Relaxed surfaces of CsNdTe2 (R-3m)

Miller indices refer to the conventional cell with roughly a = 4.7 Å, c = 26.7 Å. A slab's termination, or an adsorbate's site, needn't be the most stable one. Unless it was free, the lattice is the bulk crystal's, which may come from another functional.

A (10-17) slab (12 Cs, 12 Nd and 24 Te atoms), relaxed in r2SCAN+rVV10:
48
Lattice="9.2483 0 0 -2.3121 12.8913 0 0 0 32.9331" pbc="T T F"
Cs 6.934 12.444 8.139
Te 0.011 9.934 9.239
Te 4.613 9.93 9.239
Te 0.001 5.708 9.875
Te 4.623 5.736 9.891
Nd 2.307 7.838 9.877
Nd 6.941 7.84 9.908
Cs 2.357 2.917 10.859
Cs 6.892 2.915 10.853
Te 0 0.128 11.896
Te 4.624 0.114 11.953
Nd 0.015 10.869 12.28
Nd 4.609 10.866 12.277
Te 2.31 8.681 12.799
Te 6.938 8.696 12.823
Cs -0.001 5.788 13.721
Cs 4.625 5.801 13.735
Te 2.314 2.995 14.74
Te 6.934 2.993 14.726
Nd -0.002 0.828 15.071
Nd 4.626 0.814 15.072
Te -0.01 11.541 15.405
Te 4.634 11.538 15.402
Cs 2.308 8.71 16.458
Cs 6.94 8.706 16.475
Te 0.01 5.875 17.528
Te 4.614 5.878 17.531
Nd 2.314 3.697 17.862
Nd 6.934 3.711 17.861
Te -0.002 1.53 18.193
Te 4.626 1.532 18.208
Cs 0.001 11.628 19.212
Cs 4.623 11.615 19.199
Te 2.31 8.72 20.11
Te 6.938 8.735 20.134
Nd -0.015 6.547 20.653
Nd 4.639 6.55 20.657
Te 2.312 4.397 21.037
Te 6.936 4.411 20.98
Cs -0.045 1.607 22.074
Cs 4.669 1.609 22.08
Nd 2.307 9.576 23.026
Te 4.625 11.68 23.042
Nd 6.941 9.578 23.057
Te -0.001 11.709 23.058
Te -0.011 7.482 23.694
Te 4.635 7.486 23.694
Cs 2.315 4.973 24.794

A (10-11) slab (8 Cs, 8 Nd and 16 Te atoms), relaxed in r2SCAN+rVV10:
32
Lattice="9.2736 0 0 2.3057 8.9562 0 0 0 32.2205" pbc="T T F"
Cs 2.57 8.904 7.968
Te 3.474 1.477 9.023
Te 4.598 5.995 9.041
Nd 5.54 3.361 10.357
Nd 6.716 7.809 10.379
Te 7.049 0.585 11.125
Te 8.132 5.055 11.192
Cs 1.108 2.164 11.979
Cs 2.222 6.529 11.986
Te 4.442 3.619 13.185
Te 5.585 8.124 13.188
Nd 5.836 0.883 14.123
Nd 6.966 5.371 14.133
Te 8.233 2.658 15.197
Te 9.399 7.128 15.177
Cs 2.308 4.176 16.112
Cs 3.456 8.665 16.108
Te 4.499 1.227 17.023
Te 5.639 5.713 17.044
Nd 6.896 3.002 18.098
Nd 8.072 7.469 18.088
Te 8.29 0.266 19.035
Te 9.453 4.716 19.033
Cs 2.35 1.721 20.242
Cs 3.543 6.312 20.235
Te 6.906 7.785 21.028
Te 5.683 3.3 21.096
Nd 8.322 5.032 21.841
Nd 7.192 0.523 21.864
Te 9.259 2.408 23.198
Te 10.44 6.846 23.18
Cs 3.195 3.936 24.253

A (21-34) slab (7 Cs, 7 Nd and 14 Te atoms), relaxed in r2SCAN+rVV10:
28
Lattice="9.2736 0 0 2.3057 12.015 0 0 0 25.4434" pbc="T T F"
Cs 10.339 11.283 7.999
Te 3.497 8.161 8.097
Te 5.778 2.603 8.269
Nd 4.788 5.459 8.712
Cs 9.268 3.635 9.353
Te 2.055 0.396 9.651
Te 7.153 6.809 9.974
Nd 5.483 9.578 10.097
Nd 4.552 1.701 11.025
Te 3.277 4.695 11.224
Cs 10.488 7.888 11.167
Te 8.144 10.843 11.281
Te 7.13 3.117 12.554
Cs 0 0 12.722
Nd 5.79 6.008 12.722
Te 4.449 8.898 12.889
Te 3.435 1.172 14.162
Te 8.302 7.32 14.22
Cs 1.091 4.127 14.276
Nd 7.027 10.314 14.418
Nd 6.096 2.437 15.346
Te 4.426 5.206 15.469
Te 9.524 11.619 15.793
Cs 2.311 8.38 16.09
Nd 6.792 6.556 16.731
Te 5.801 9.413 17.174
Te 8.082 3.854 17.346
Cs 1.241 0.732 17.444

A (01-12) slab (4 Cs, 4 Nd and 8 Te atoms), relaxed in r2SCAN+rVV10:
16
Lattice="4.6241 0 0 0 9.2736 0 0 0 31.4506" pbc="T T F"
Te 0 1.33 8.242
Cs 0 7.148 9.618
Nd 2.312 2.082 10.079
Te 0 3.687 11.751
Te 2.312 9.021 12.075
Nd 0 1.205 13.806
Cs 2.312 5.767 13.851
Te 2.312 2.437 15.59
Te 0 8.04 15.861
Cs 0 4.71 17.6
Nd 2.312 9.272 17.645
Te 0 1.457 19.375
Te 2.312 6.79 19.7
Nd 0 8.395 21.372
Cs 2.312 3.33 21.832
Te 2.312 9.147 23.209

A (11-26) slab (7 Cs, 7 Nd and 14 Te atoms), relaxed in r2SCAN+rVV10:
28
Lattice="8.0092 0 0 2.6697 10.0127 0 0 0 30.3025" pbc="T T F"
Te 5.492 8.562 8.164
Cs 6.596 5.013 8.689
Nd 8.04 9.515 9.424
Te 7.776 1.357 9.712
Te 9.394 6.978 10.292
Cs 2.663 3.571 10.904
Nd 4.011 8.738 10.893
Te 3.972 0.17 12.018
Te 5.311 6.048 12.223
Cs 6.67 2.577 13.118
Nd 8.013 7.498 13.17
Te 2.679 9.089 13.873
Te 1.359 4.901 14.316
Cs 2.67 1.471 15.151
Nd 4.005 6.477 15.151
Te 6.65 8.053 15.987
Te 5.33 3.865 16.43
Nd 8.005 5.456 17.132
Cs 6.678 0.364 17.184
Te 2.698 6.906 18.079
Te 1.368 2.772 18.285
Nd 3.999 4.216 19.41
Cs 5.346 9.383 19.398
Te 6.624 5.976 20.01
Te 5.573 1.584 20.591
Nd 7.978 3.439 20.879
Cs 9.423 7.941 21.614
Te 2.518 4.392 22.139

A (13-44) slab (10 Cs, 10 Nd and 20 Te atoms), relaxed in r2SCAN+rVV10:
40
Lattice="10.3626 0 0 -2.1088 14.4861 0 0 0 28.277" pbc="T T F"
Te 2.832 10.309 8.089
Cs 8.398 13.41 9.041
Te 0.71 6.183 9.137
Nd 3.02 12.825 9.753
Cs 5.961 8.958 9.857
Te 5.075 1.322 10.13
Nd 1.184 8.915 10.33
Te 9.539 2.075 10.464
Cs 3.824 4.773 10.863
Nd 9.531 4.961 11.497
Te 0.76 11.929 11.534
Te 5.411 12.379 11.546
Te 9.13 8.123 12.306
Nd 7.315 1.128 12.37
Cs 2.073 1.07 12.548
Te 3.257 8.443 12.54
Te 7.094 4.104 13.389
Nd 3.156 11.465 13.724
Te 1.168 4.587 13.756
Cs 8.221 11.532 13.76
Te 5.022 0.004 14.521
Cs 6.223 7.546 14.517
Nd 0.925 7.612 14.553
Te 9.459 0.487 14.888
Cs 4.118 3.521 15.729
Te 0.824 10.634 15.737
Nd 9.238 3.463 15.907
Te 5.314 10.954 15.971
Te 9.033 6.698 16.731
Te 3.321 7.149 16.743
Nd 4.913 14.116 16.78
Cs 0.257 14.304 17.414
Te 7.014 2.516 17.813
Nd 2.897 10.163 17.947
Te 1.115 3.269 18.147
Cs 8.484 10.119 18.42
Nd 1.061 6.252 18.524
Te 3.372 12.894 19.14
Cs 6.046 5.668 19.236
Te 1.249 8.769 20.188
